Relaxed structures: Fd-3m CoAl2O4(110) on Fd-3m Ge(110)

1 cell of CoAl2O4(110) on 2 of Ge(110), with [1-10] along [001]; the film is strained by −0.8% and −0.8% in the plane and +0.7% along its normal. The learned potential PET-MAD placed the film on the substrate, for up to three pairs of terminations. DFT then relaxed up to 6 Å on each side of the interface, with the rest of the substrate held and the rest of the film rigid, and the same atoms of each slab alone.

The interface (28 Al, 14 Co, 44 Ge, 4 H and 56 O atoms), relaxed in r2SCAN+rVV10:
146
Lattice="0 5.658 0 -8.0016 0 0 0 0 57.6" pbc="T T F"
H -7.991 1.942 7.287
H -3.99 1.942 7.287
H -6 5.136 7.284
H -1.999 5.136 7.284
Ge -7.998 2.852 8.529
Ge -3.997 2.852 8.529
Ge -5.997 4.229 8.529
Ge -1.997 4.229 8.529
Ge -5.998 0.001 10.501
Ge -1.997 0.001 10.501
Ge -7.998 1.418 10.501
Ge -3.997 1.418 10.501
Ge -8 2.829 12.503
Ge -3.999 2.829 12.503
Ge -5.999 4.246 12.503
Ge -1.998 4.246 12.503
Ge -6.001 0 14.504
Ge -2 0 14.504
Ge -4.001 1.415 14.504
Ge 0 1.415 14.504
Ge -4.001 2.829 16.504
Ge 0 2.829 16.504
Ge -6.001 4.244 16.504
Ge -2 4.244 16.504
Ge -6.001 0 18.505
Ge -2 0 18.505
Ge -4.001 1.415 18.505
Ge 0 1.415 18.505
Ge -4.001 2.829 20.505
Ge 0 2.829 20.505
Ge -6.001 4.244 20.505
Ge -2 4.244 20.505
Ge -6.001 0 22.505
Ge -2 0 22.505
Ge -4.001 1.415 22.505
Ge 0 1.415 22.505
Ge -4.004 2.829 24.526
Ge -0.001 2.819 24.515
Ge -6.009 4.244 24.493
Ge -1.996 4.239 24.507
Ge -6.046 0.009 26.48
Ge -1.979 0.037 26.493
Ge -4.009 1.392 26.527
Ge -0.001 1.491 26.577
Ge -1.896 4.032 28.299
Ge -6.048 4.072 28.336
Ge -4.064 2.629 28.667
Ge -0.007 2.545 28.857
O -5.493 5.192 29.787
O -1.929 5.125 30.121
Al -3.79 5.14 30.208
Co -4.72 2.321 31.212
Co -6.717 5.194 31.317
O -3.576 0.773 31.468
Al -1.653 0.835 31.526
O -7.899 0.987 31.542
O -7.902 3.708 31.533
O -3.596 3.893 31.52
Al -1.667 3.851 31.574
O -1.677 2.337 32.567
Al -7.668 2.347 32.734
O -1.881 5.184 32.785
O -5.792 2.349 32.926
Al -3.752 5.177 32.931
O -5.61 5.183 33.002
O -3.836 0.789 34.298
Al -5.737 0.944 34.258
O -7.612 1.123 34.272
Co -2.699 2.351 34.265
O -7.612 3.583 34.267
Al -5.736 3.76 34.255
O -3.836 3.915 34.309
Co -0.665 5.184 34.326
O -5.835 2.351 35.535
O -5.619 5.186 35.535
Al -7.727 2.354 35.706
Al -3.727 5.183 35.708
O -1.619 2.356 35.878
O -1.834 5.18 35.879
O -3.631 0.789 37.142
Al -1.726 0.939 37.142
O -7.822 1.09 37.142
Co -4.747 2.362 37.142
O -7.835 3.603 37.142
Al -1.726 3.768 37.142
O -3.618 3.933 37.142
Co -6.707 5.175 37.142
O -1.618 2.357 38.406
O -1.834 5.18 38.406
Al -7.728 2.354 38.579
Al -3.726 5.183 38.577
O -5.835 2.351 38.75
O -5.62 5.185 38.749
O -3.834 0.774 40.013
Al -5.727 0.939 40.013
O -7.619 1.104 40.013
Co -2.706 2.346 40.013
O -7.632 3.618 40.013
Al -5.727 3.768 40.013
O -3.821 3.919 40.013
Co -0.747 5.191 40.013
O -5.835 2.351 41.277
O -5.619 5.186 41.277
Al -7.727 2.354 41.448
Al -3.727 5.183 41.45
O -1.619 2.356 41.62
O -1.834 5.18 41.621
O -3.631 0.789 42.884
Al -1.726 0.939 42.884
O -7.822 1.09 42.884
Co -4.747 2.362 42.884
O -7.835 3.603 42.884
Al -1.726 3.768 42.884
O -3.618 3.933 42.884
Co -6.707 5.175 42.884
O -1.618 2.357 44.148
O -1.834 5.18 44.147
Al -7.728 2.354 44.32
Al -3.726 5.183 44.319
O -5.835 2.351 44.492
O -5.62 5.185 44.491
O -3.83 0.803 45.725
O -3.832 3.903 45.724
Co -0.654 5.184 45.686
Al -5.755 0.926 45.761
O -7.624 1.119 45.755
Co -2.666 2.354 45.767
O -7.623 3.59 45.751
Al -5.756 3.782 45.761
O -5.835 2.353 47.03
O -5.591 5.183 47.04
Al -3.743 5.183 47.081
O -1.874 5.184 47.206
Al -7.68 2.353 47.333
O -1.64 2.353 47.48
Co -4.642 2.354 48.44
Al -1.6 0.804 48.487
Al -1.599 3.903 48.486
O -3.539 0.843 48.556
O -7.852 1.001 48.555
O -7.851 3.708 48.55
O -3.539 3.864 48.551
Co -6.664 5.184 49.01
Al -3.716 5.181 49.788
O -1.904 5.181 49.833
O -5.303 5.179 50.334

The strained slab of Fd-3m CoAl2O4(110) alone (28 Al, 14 Co and 56 O atoms), relaxed in r2SCAN+rVV10:
98
Lattice="0 5.658 0 -8.0016 0 0 0 0 34.56" pbc="T T F"
O -5.3 5.18 6.96
O -1.898 5.182 7.448
Al -3.707 5.182 7.502
Co -6.617 5.183 8.344
O -3.54 0.846 8.738
O -7.834 0.998 8.741
O -7.833 3.71 8.743
O -3.54 3.861 8.74
Al -1.586 0.805 8.79
Co -4.702 2.354 8.753
Al -1.586 3.902 8.791
O -1.623 2.353 9.796
Al -7.669 2.353 9.964
O -1.867 5.183 10.067
O -5.59 5.183 10.246
Al -3.735 5.183 10.198
O -5.819 2.354 10.261
Al -5.745 0.93 11.531
O -7.615 1.124 11.534
Co -2.664 2.354 11.503
O -7.614 3.585 11.536
Al -5.745 3.778 11.531
O -3.828 0.797 11.564
O -3.829 3.91 11.566
Co -0.657 5.183 11.601
O -5.833 2.352 12.802
O -5.617 5.186 12.802
Al -7.725 2.354 12.974
Al -3.724 5.183 12.975
O -1.617 2.356 13.145
O -1.831 5.18 13.146
O -3.629 0.789 14.409
Al -1.724 0.939 14.409
O -7.819 1.09 14.409
Co -4.745 2.362 14.409
O -7.833 3.603 14.409
Al -1.724 3.768 14.409
O -3.616 3.933 14.409
Co -6.705 5.176 14.41
O -1.616 2.357 15.673
O -1.832 5.181 15.673
Al -7.725 2.354 15.846
Al -3.724 5.183 15.845
O -5.832 2.351 16.017
O -5.617 5.185 16.016
O -3.832 0.774 17.28
Al -5.725 0.939 17.28
O -7.617 1.104 17.28
Co -2.704 2.347 17.28
O -7.63 3.618 17.28
Al -5.725 3.768 17.28
O -3.819 3.919 17.28
Co -0.744 5.191 17.28
O -5.833 2.352 18.544
O -5.617 5.186 18.544
Al -7.725 2.354 18.715
Al -3.724 5.183 18.717
O -1.617 2.356 18.887
O -1.831 5.18 18.888
O -3.629 0.789 20.151
Al -1.724 0.939 20.151
O -7.819 1.09 20.151
Co -4.745 2.362 20.151
O -7.833 3.603 20.151
Al -1.724 3.768 20.151
O -3.616 3.933 20.151
Co -6.705 5.176 20.151
O -1.616 2.357 21.415
O -1.832 5.181 21.415
Al -7.725 2.354 21.588
Al -3.724 5.183 21.586
O -5.832 2.351 21.759
O -5.617 5.185 21.758
O -3.827 0.804 22.992
Al -5.752 0.926 23.028
O -7.622 1.12 23.022
Co -2.664 2.354 23.034
O -7.621 3.59 23.018
Al -5.753 3.782 23.028
O -3.83 3.903 22.991
Co -0.652 5.184 22.953
O -5.832 2.354 24.297
O -5.588 5.183 24.307
Al -3.741 5.183 24.348
O -1.871 5.184 24.473
Al -7.677 2.353 24.6
O -1.638 2.353 24.747
Co -4.64 2.354 25.707
O -3.537 0.843 25.824
Al -1.597 0.805 25.754
O -7.85 1.001 25.822
O -7.849 3.708 25.818
O -3.537 3.864 25.818
Al -1.597 3.904 25.753
Co -6.662 5.184 26.277
Al -3.714 5.181 27.055
O -1.902 5.181 27.1
O -5.3 5.179 27.601
